Relaxed structures: P-3m1 TiTe2(0001) on Fm-3m Li2S(110)

13 cells of TiTe2(0001) on 7 of Li2S(110), with [5-4-10] along [1-11]; the film is strained by +0.7% and −2.2% in the plane and +1.0% along its normal. The learned potential PET-MAD placed the film on the substrate, for up to three pairs of terminations. DFT then relaxed up to 6 Å on each side of the interface, with the rest of the substrate held and the rest of the film rigid, and the same atoms of each slab alone.

The interface (126 Li, 63 S, 52 Te and 26 Ti atoms), relaxed in r2SCAN+rVV10:
267
Lattice="-8.0042 5.6598 0 -12.0062 -11.3196 0 0 0 43.2" pbc="T T F"
S -20.007 -5.66 7.145
S -16.005 -5.66 7.145
S -12.002 -5.66 7.145
S -8 -5.66 7.145
S -12.002 0 7.145
S -8 0 7.145
S -3.998 0 7.145
Li -18.007 -6.925 7.209
Li -14.005 -6.925 7.209
Li -10.003 -6.925 7.209
Li -18.008 -4.396 7.215
Li -14.006 -4.396 7.215
Li -10.003 -4.396 7.215
Li -6.001 -4.396 7.215
Li -14.005 -1.265 7.209
Li -10.003 -1.265 7.209
Li -6.001 -1.265 7.209
Li -1.998 -1.265 7.209
Li -10.003 1.264 7.215
Li -6.001 1.264 7.215
Li -1.999 1.264 7.215
Li -12.006 -9.921 9.117
S -14.006 -8.489 9.074
S -10.004 -8.489 9.074
Li -16.008 -7.057 9.117
Li -12.006 -7.057 9.117
Li -8.004 -7.057 9.117
Li -16.008 -4.261 9.117
Li -12.006 -4.261 9.117
Li -8.004 -4.261 9.117
S -14.006 -2.829 9.074
S -10.004 -2.829 9.074
S -6.002 -2.829 9.074
Li -12.006 -1.398 9.117
Li -8.004 -1.398 9.117
Li -4.002 -1.398 9.117
Li -12.006 1.399 9.117
Li -8.004 1.399 9.117
Li -4.002 1.399 9.117
S -10.004 2.831 9.074
S -6.002 2.831 9.074
Li -8.004 4.262 9.117
Li -18.007 -7.072 11.105
Li -14.005 -7.072 11.105
Li -10.003 -7.072 11.105
S -16.007 -5.66 11.123
S -12.005 -5.66 11.123
S -8.003 -5.66 11.123
Li -18.009 -4.247 11.105
Li -14.007 -4.247 11.105
Li -10.005 -4.247 11.105
Li -6.003 -4.247 11.105
Li -14.005 -1.412 11.105
Li -10.003 -1.412 11.105
Li -6.001 -1.412 11.105
Li -1.999 -1.412 11.105
S -12.005 0 11.123
S -8.003 0 11.123
S -4.001 0 11.123
S 0.001 0 11.123
Li -10.005 1.413 11.105
Li -6.003 1.413 11.105
Li -2.001 1.413 11.105
Li -12.006 -9.905 13.096
S -14.007 -8.49 13.096
S -10.005 -8.49 13.096
Li -16.008 -7.075 13.096
Li -12.006 -7.075 13.096
Li -8.004 -7.075 13.096
Li -16.008 -4.245 13.096
Li -12.006 -4.245 13.096
Li -8.004 -4.245 13.096
S -14.007 -2.83 13.096
S -10.005 -2.83 13.096
S -6.003 -2.83 13.096
Li -12.006 -1.415 13.096
Li -8.004 -1.415 13.096
Li -4.002 -1.415 13.096
Li -12.006 1.415 13.096
Li -8.004 1.415 13.096
Li -4.002 1.415 13.096
S -10.005 2.83 13.096
S -6.003 2.83 13.096
Li -8.004 4.245 13.096
Li -14.007 -7.075 15.097
Li -10.005 -7.075 15.097
S -16.008 -5.66 15.097
S -12.006 -5.66 15.097
S -8.004 -5.66 15.097
Li -18.009 -4.245 15.097
Li -14.007 -4.245 15.097
Li -10.005 -4.245 15.097
Li -6.003 -4.245 15.097
Li -14.007 -1.415 15.097
Li -10.005 -1.415 15.097
Li -6.003 -1.415 15.097
Li -2.001 -1.415 15.097
S -12.006 0 15.097
S -8.004 0 15.097
S -4.002 0 15.097
S 0 0 15.097
Li -10.005 1.415 15.097
Li -6.003 1.415 15.097
Li -2.001 1.415 15.097
Li -6.003 4.245 15.097
Li -12.006 -9.905 17.099
S -14.007 -8.49 17.099
S -10.005 -8.49 17.099
Li -16.008 -7.075 17.099
Li -12.006 -7.075 17.099
Li -8.004 -7.075 17.099
Li -16.008 -4.245 17.099
Li -12.006 -4.245 17.099
Li -8.004 -4.245 17.099
S -14.007 -2.83 17.099
S -10.005 -2.83 17.099
S -6.003 -2.83 17.099
Li -12.006 -1.415 17.099
Li -8.004 -1.415 17.099
Li -4.002 -1.415 17.099
Li -12.006 1.415 17.099
Li -8.004 1.415 17.099
Li -4.002 1.415 17.099
S -10.005 2.83 17.099
S -6.003 2.83 17.099
Li -8.004 4.245 17.099
Li -18.011 -7.069 19.095
Li -14.008 -7.067 19.09
Li -10.002 -7.067 19.091
S -16.009 -5.658 19.068
S -12.004 -5.657 19.067
S -7.999 -5.657 19.071
Li -18.01 -4.249 19.091
Li -14.005 -4.248 19.093
Li -10.001 -4.247 19.098
Li -5.998 -4.247 19.102
Li -14.002 -1.409 19.096
Li -10 -1.412 19.102
Li -6 -1.413 19.103
Li -2.001 -1.412 19.101
S -12.001 0.001 19.077
S -8.002 0 19.08
S -4.002 0 19.078
S -0.001 0 19.073
Li -10.002 1.413 19.103
Li -6.003 1.412 19.099
Li -2.003 1.411 19.094
Li -12.005 -9.897 21.063
S -14.009 -8.483 21.117
S -10.005 -8.487 21.113
Li -16.012 -7.067 21.063
Li -12.009 -7.074 21.056
Li -8.001 -7.079 21.063
Li -12.004 -4.25 21.069
Li -8 -4.252 21.079
Li -16.008 -4.243 21.061
S -14.003 -2.832 21.123
S -9.997 -2.833 21.137
S -5.994 -2.829 21.145
Li -11.997 -1.418 21.076
Li -7.993 -1.412 21.087
Li -3.993 -1.404 21.09
Li -11.998 1.413 21.084
Li -7.997 1.419 21.082
Li -3.998 1.422 21.074
S -9.999 2.836 21.143
S -6.002 2.839 21.131
Li -8.002 4.258 21.078
S -11.996 -11.289 22.993
Li -14.019 -6.955 23
Li -10.009 -6.97 23.005
Li -18.012 -6.937 23.014
S -12.022 -5.676 22.977
S -8.012 -5.685 22.985
S -16.015 -5.65 22.98
Li -14.009 -4.37 23.006
Li -10.015 -4.384 23.017
Li -6.012 -4.38 23.026
Li -18.001 -4.346 23.009
Li -13.995 -1.313 23.025
Li -9.98 -1.3 23.039
Li -5.978 -1.281 23.038
Li -1.987 -1.27 23.029
S -11.997 -0.013 22.996
S -7.981 0.01 23.005
S -3.979 0.029 23.007
Li -10.005 1.297 23.033
Li -5.993 1.316 23.032
Li -1.987 1.324 23.02
Te -12.18 -8.385 26.068
Te -8.488 -7.957 26.087
Te -18.031 -5.801 26.13
Te -14.325 -5.348 26.136
Te -10.629 -4.894 26.137
Te -6.943 -4.449 26.128
Te -12.809 -1.867 26.108
Te -9.125 -1.437 26.121
Te -5.432 -1.011 26.124
Te -1.729 -0.582 26.126
Te -11.264 1.649 26.108
Te -7.575 2.082 26.083
Te -3.875 2.509 26.066
Ti -13.925 -9.711 27.79
Ti -10.23 -9.284 27.806
Ti -16.059 -6.655 27.833
Ti -12.357 -6.22 27.828
Ti -8.667 -5.781 27.829
Ti -14.548 -3.185 27.834
Ti -12.99 0.321 27.825
Ti -9.307 0.759 27.812
Ti -5.616 1.187 27.794
Ti -7.764 4.233 27.845
Ti -10.864 -2.739 27.853
Ti -7.173 -2.295 27.858
Ti -3.472 -1.858 27.853
Te -11.966 -10.569 29.521
Te -14.1 -7.548 29.522
Te -10.408 -7.11 29.524
Te -16.275 -4.488 29.534
Te -12.578 -4.059 29.547
Te -14.723 -1.003 29.531
Te -11.034 -0.553 29.532
Te -7.345 -0.107 29.524
Te -3.654 0.326 29.517
Te -9.495 2.915 29.544
Te -5.793 3.343 29.531
Te -8.884 -3.62 29.555
Te -5.189 -3.18 29.553
Te -12.134 -8.429 32.808
Te -17.983 -5.817 32.808
Te -14.289 -5.381 32.808
Te -10.595 -4.946 32.808
Te -6.9 -4.511 32.808
Te -16.444 -2.334 32.808
Te -12.75 -1.898 32.808
Te -9.055 -1.463 32.808
Te -5.361 -1.028 32.808
Te -1.667 -0.592 32.808
Te -11.21 1.585 32.808
Te -7.516 2.02 32.808
Te -3.822 2.455 32.808
Ti -13.87 -9.75 34.525
Ti -10.176 -9.315 34.525
Ti -16.025 -6.702 34.525
Ti -12.331 -6.267 34.525
Ti -8.636 -5.832 34.525
Ti -14.486 -3.219 34.525
Ti -10.791 -2.784 34.525
Ti -7.097 -2.349 34.525
Ti -3.403 -1.913 34.525
Ti -12.946 0.264 34.525
Ti -9.252 0.699 34.525
Ti -5.558 1.134 34.525
Ti -7.713 4.182 34.525
Te -11.905 -10.622 36.25
Te -14.06 -7.574 36.25
Te -10.366 -7.139 36.25
Te -16.215 -4.527 36.25
Te -12.521 -4.091 36.25
Te -8.827 -3.656 36.25
Te -5.133 -3.22 36.25
Te -14.676 -1.044 36.25
Te -10.982 -0.608 36.25
Te -7.288 -0.173 36.25
Te -3.593 0.262 36.25
Te -9.443 2.875 36.25
Te -5.748 3.31 36.25

The strained slab of P-3m1 TiTe2(0001) alone (52 Te and 26 Ti atoms), relaxed in r2SCAN+rVV10:
78
Lattice="-8.0042 5.6598 0 -12.0062 -11.3196 0 0 0 24" pbc="T T F"
Te -12.175 -8.38 6.939
Te -8.48 -7.945 6.939
Te -18.024 -5.768 6.939
Te -14.33 -5.333 6.939
Te -10.635 -4.898 6.939
Te -6.941 -4.462 6.94
Te -12.79 -1.85 6.94
Te -9.097 -1.414 6.94
Te -5.403 -0.978 6.94
Te -1.709 -0.543 6.94
Te -11.252 1.633 6.94
Te -7.558 2.069 6.94
Te -3.863 2.504 6.939
Ti -13.91 -9.693 8.664
Ti -10.216 -9.258 8.664
Ti -16.066 -6.646 8.664
Ti -12.371 -6.211 8.664
Ti -8.677 -5.775 8.664
Ti -14.527 -3.164 8.664
Ti -10.832 -2.729 8.664
Ti -7.137 -2.292 8.664
Ti -3.443 -1.857 8.665
Ti -12.987 0.319 8.665
Ti -9.294 0.755 8.664
Ti -5.599 1.191 8.665
Ti -7.754 4.239 8.665
Te -11.948 -10.569 10.368
Te -14.103 -7.522 10.368
Te -10.408 -7.087 10.368
Te -16.258 -4.475 10.368
Te -12.564 -4.04 10.368
Te -8.869 -3.604 10.368
Te -5.176 -3.169 10.368
Te -14.718 -0.992 10.368
Te -11.024 -0.556 10.368
Te -7.33 -0.121 10.368
Te -3.636 0.315 10.368
Te -9.485 2.927 10.369
Te -5.791 3.363 10.369
Te -12.119 -8.408 13.595
Te -17.968 -5.796 13.595
Te -14.274 -5.361 13.595
Te -10.58 -4.925 13.595
Te -6.885 -4.49 13.595
Te -16.429 -2.313 13.595
Te -12.735 -1.878 13.595
Te -9.04 -1.442 13.595
Te -5.346 -1.007 13.595
Te -1.652 -0.572 13.595
Te -11.195 1.605 13.595
Te -7.501 2.041 13.595
Te -3.807 2.476 13.595
Ti -13.855 -9.729 15.311
Ti -10.161 -9.294 15.311
Ti -16.01 -6.682 15.311
Ti -12.316 -6.246 15.311
Ti -8.621 -5.811 15.311
Ti -14.47 -3.199 15.311
Ti -10.776 -2.763 15.311
Ti -7.082 -2.328 15.311
Ti -3.388 -1.893 15.311
Ti -12.931 0.284 15.311
Ti -9.237 0.72 15.311
Ti -5.543 1.155 15.311
Ti -7.698 4.203 15.311
Te -11.89 -10.601 17.037
Te -14.045 -7.553 17.037
Te -10.351 -7.118 17.037
Te -16.2 -4.506 17.037
Te -12.506 -4.071 17.037
Te -8.812 -3.635 17.037
Te -5.118 -3.2 17.037
Te -14.661 -1.023 17.037
Te -10.967 -0.588 17.037
Te -7.273 -0.152 17.037
Te -3.578 0.283 17.037
Te -9.428 2.895 17.037
Te -5.733 3.331 17.037
